Relaxed crystal structures

FeAl(PO4)2 (C2), relaxed in r2SCAN+U:
{"group": "C2", "cell": {"a": 7.174, "b": 7.151, "c": 7.053, "beta": 89.82}, "sites": [["Al", "2a", 0, 0.198, 0], ["Fe", "2b", 0, 0.8122, 0.5], ["P", "4c", 0.3097, 0.0052, 0.7548], ["O", "4c", 0.1787, 0.0546, 0.9185], ["O", "4c", 0.4251, 0.8347, 0.8111], ["O", "4c", 0.2003, 0.9627, 0.5733], ["O", "4c", 0.4404, 0.1702, 0.7137]]}

KFeGe3O8 (P-1), relaxed in r2SCAN+U:
{"group": "P-1", "cell": {"a": 7.888, "b": 8.431, "c": 7.598, "alpha": 102.79, "beta": 104.04, "gamma": 114.19}, "sites": [["K", "2i", 0.2806, 0.2561, 0.1278], ["Fe", "2i", 0.8083, 0.1942, 0.2203], ["Ge", "2i", 0.1765, 0.8403, 0.2302], ["Ge", "2i", 0.5703, 0.82, 0.3503], ["Ge", "2i", 0.8021, 0.5891, 0.343], ["O", "2i", 0.8562, 0.1325, 0.991], ["O", "2i", 0.5848, 0.6148, 0.2871], ["O", "2i", 0.6456, 0.9586, 0.2196], ["O", "2i", 0.9308, 0.7094, 0.2131], ["O", "2i", 0.6964, 0.3504, 0.2335], ["O", "2i", 0.3118, 0.7299, 0.3019], ["O", "2i", 0.0652, 0.3161, 0.41], ["O", "2i", 0.2948, 0.0707, 0.397]]}

FeGa(AsO4)2 (C2), relaxed in r2SCAN+U:
{"group": "C2", "cell": {"a": 7.171, "b": 7.142, "c": 7.204, "beta": 89.22}, "sites": [["Ga", "2a", 0, 0.185, 0], ["Fe", "2b", 0, 0.8349, 0.5], ["As", "4c", 0.3296, 0.0082, 0.7547], ["O", "4c", 0.1997, 0.032, 0.9499], ["O", "4c", 0.4654, 0.8187, 0.7865], ["O", "4c", 0.2055, 0.984, 0.5595], ["O", "4c", 0.4652, 0.1976, 0.7195]]}

FeAl(AsO4)2 (C2), relaxed in r2SCAN+U:
{"group": "C2", "cell": {"a": 7.232, "b": 7.199, "c": 7.19, "beta": 89.63}, "sites": [["Al", "2a", 0, 0.198, 0], ["Fe", "2b", 0, 0.8383, 0.5], ["As", "4c", 0.3237, 0.0179, 0.7562], ["O", "4c", 0.1872, 0.0552, 0.9418], ["O", "4c", 0.4537, 0.8312, 0.8021], ["O", "4c", 0.205, 0.986, 0.5582], ["O", "4c", 0.4626, 0.2017, 0.7187]]}

Na3Fe3Te2O12 (Ia-3d), relaxed in r2SCAN+U:
{"group": "Ia-3d", "cell": {"a": 12.545}, "sites": [["Te", "16a", 0, 0, 0], ["Na", "24c", 0.125, 0, 0.25], ["Fe", "24d", 0.375, 0, 0.25], ["O", "96h", 0.97, 0.0444, 0.1437]]}

LiFeAs2O7 (C2), relaxed in r2SCAN+U:
{"group": "C2", "cell": {"a": 6.697, "b": 8.318, "c": 4.759, "beta": 104.13}, "sites": [["Fe", "2a", 0, 0.32, 0], ["Li", "2a", 0, 0.6969, 0], ["As", "4c", 0.2165, -0.0166, 0.4078], ["O", "2b", 0, 0.9036, 0.5], ["O", "4c", 0.3927, 0.0032, 0.7242], ["O", "4c", 0.1694, 0.1635, 0.2561], ["O", "4c", 0.2491, 0.8398, 0.1751]]}

RbFeAs2O7 (P21/c), relaxed in r2SCAN+U:
{"group": "P2_1/c", "cell": {"a": 7.752, "b": 10.294, "c": 8.659, "beta": 106.63}, "sites": [["Rb", "4e", 0.1701, 0.3193, 0.0469], ["Fe", "4e", 0.2365, 0.5996, 0.7675], ["As", "4e", 0.4411, 0.6368, 0.1916], ["As", "4e", 0.1373, 0.5915, 0.34], ["O", "4e", 0.3511, 0.5462, 0.3245], ["O", "4e", 0.0883, 0.7388, 0.2575], ["O", "4e", 0.1458, 0.5872, 0.532], ["O", "4e", 0.9945, 0.4873, 0.2208], ["O", "4e", 0.3021, 0.605, 1.0099], ["O", "4e", 0.6504, 0.5809, 0.2222], ["O", "4e", 0.4504, 0.7917, 0.2549]]}

FeAl(AsO4)2 (C2/m), relaxed in r2SCAN+U:
{"group": "C2/m", "cell": {"a": 7.966, "b": 5.368, "c": 6.205, "beta": 90.49}, "sites": [["Fe", "2a", 0, 0, 0], ["Al", "2c", 0, 0, 0.5], ["As", "4i", 0.3482, 0, 0.2602], ["O", "4i", 0.2414, 0, 0.0281], ["O", "4i", 0.2279, 0, 0.4759], ["O", "8j", 0.4777, 0.2568, 0.2644]]}

FeGa(AsO4)2 (I-4), relaxed in r2SCAN+U:
{"group": "I-4", "cell": {"a": 7.287, "c": 15.309}, "sites": [["Fe", "2a", 0, 0, 0], ["Fe", "2c", 0, 0.5, 0.25], ["Ga", "2b", 0, 0, 0.5], ["Ga", "2d", 0, 0.5, 0.75], ["As", "8g", 0.2573, 0.2522, 0.125], ["O", "8g", 0.0707, 0.2065, 0.0642], ["O", "8g", 0.4453, 0.2951, 0.0643], ["O", "8g", 0.2104, 0.4387, 0.1859], ["O", "8g", 0.2986, 0.064, 0.1857]]}

FeGa(AsO4)2 (P3221), relaxed in r2SCAN+U:
{"group": "P3_221", "cell": {"a": 5.062, "c": 23.07}, "sites": [["Fe", "3b", 0.4443, 0, "1/6"], ["Ga", "3a", 0.4572, 0, "2/3"], ["As", "6c", 0.4508, 0.0062, 0.415], ["O", "6c", 0.398, 0.3211, 0.1942], ["O", "6c", 0.4063, 0.3163, 0.6906], ["O", "6c", 0.4002, 0.2967, 0.4352], ["O", "6c", 0.3953, 0.2882, 0.9369]]}

FeGa(AsO4)2 (C2/m), relaxed in r2SCAN+U:
{"group": "C2/m", "cell": {"a": 7.996, "b": 5.427, "c": 6.309, "beta": 89.9}, "sites": [["Fe", "2a", 0, 0, 0], ["Ga", "2c", 0, 0, 0.5], ["As", "4i", 0.3489, 0, 0.2551], ["O", "4i", 0.2397, 0, 0.0308], ["O", "4i", 0.2354, 0, 0.4763], ["O", "8j", 0.4774, 0.2545, 0.255]]}
